Relaxed structures from a DFT study of gaseous C2H5Cl; name: chloroethane

They can include metastable forms and fragments. An ion may have rearranged or come apart. Learned potentials proposed many of the starting structures.

The neutral form of the molecule with SMILES CCCl (2 C, 1 Cl and 5 H atoms, singlet), relaxed in ωB97X-D3(BJ):
8
pbc="F F F"
C 0.788 -0.144 0.013
C -0.723 -0.031 -0.007
Cl -1.24 1.682 -0.059
H 1.203 0.356 0.89
H 1.222 0.308 -0.88
H 1.076 -1.199 0.044
H -1.173 -0.462 0.885
H -1.153 -0.509 -0.886

The cation of the molecule with SMILES CCCl (2 C, 1 Cl and 5 H atoms, charge +1, doublet), relaxed in ωB97X-D3(BJ):
8
pbc="F F F"
C 0.783 0.082 0.226
C -0.737 -0.229 -0.22
Cl -1.364 1.367 -0.321
H 0.818 0.562 1.201
H 1.31 0.649 -0.537
H 1.163 -0.947 0.282
H -1.238 -0.785 0.571
H -0.736 -0.699 -1.202

The anion of the molecule with SMILES CCCl (2 C, 1 Cl and 5 H atoms, charge -1, doublet), relaxed in ωB97X-D3(BJ):
8
pbc="F F F"
C -0.541 -0.129 0.095
C 0.135 1.156 0.402
Cl 1.516 -2.718 -1.436
H -0.942 -0.6 0.999
H -1.359 0.005 -0.62
H 0.155 -0.86 -0.359
H 0.307 1.884 -0.384
H 0.729 1.262 1.303

The neutral form of the molecule with SMILES C[CH]Cl (2 C, 1 Cl and 4 H atoms, doublet), relaxed in ωB97X-D3(BJ):
7
pbc="F F F"
C -0.677 -0.054 0
C 0.775 0.195 -0.167
Cl 1.887 -0.936 0.456
H -1.253 0.684 -0.563
H -0.949 -1.054 -0.353
H -0.981 0.01 1.054
H 1.197 1.155 -0.429

The cation of the molecule with SMILES C[CH]Cl (2 C, 1 Cl and 4 H atoms, charge +1, singlet), relaxed in ωB97X-D3(BJ):
7
pbc="F F F"
C -0.664 -0.094 0.012
C 0.757 0.16 -0.013
Cl 1.885 -0.993 -0.081
H -1.11 0.476 -0.82
H -0.937 -1.146 -0.02
H -1.066 0.411 0.907
H 1.134 1.185 0.014

The anion of the molecule with SMILES C[CH]Cl (2 C, 1 Cl and 4 H atoms, charge -1, singlet), relaxed in ωB97X-D3(BJ):
7
pbc="F F F"
C -0.639 -0.076 -0.045
C 0.772 0.208 -0.547
Cl 1.889 -0.897 0.55
H -1.314 0.647 -0.528
H -0.978 -1.077 -0.34
H -0.794 0.004 1.051
H 1.062 1.191 -0.142

The neutral form of the molecule with SMILES [CH2]CCl (2 C, 1 Cl and 4 H atoms, doublet), relaxed in ωB97X-D3(BJ):
7
pbc="F F F"
C 0.904 -0.06 0.017
C -0.557 -0.184 0.073
Cl -1.339 1.363 -0.507
H 1.441 0.413 0.83
H 1.429 -0.244 -0.912
H -0.944 -0.959 -0.585
H -0.934 -0.329 1.084

The anion of the molecule with SMILES [CH2]CCl (2 C, 1 Cl and 4 H atoms, charge -1, singlet), relaxed in ωB97X-D3(BJ):
7
pbc="F F F"
C 0.693 -0.887 0.162
C 0 0.205 0.46
Cl -2.08 2.048 -1.876
H 1.299 -1.409 0.9
H 0.676 -1.302 -0.842
H -0.612 0.735 -0.273
H 0.024 0.612 1.469
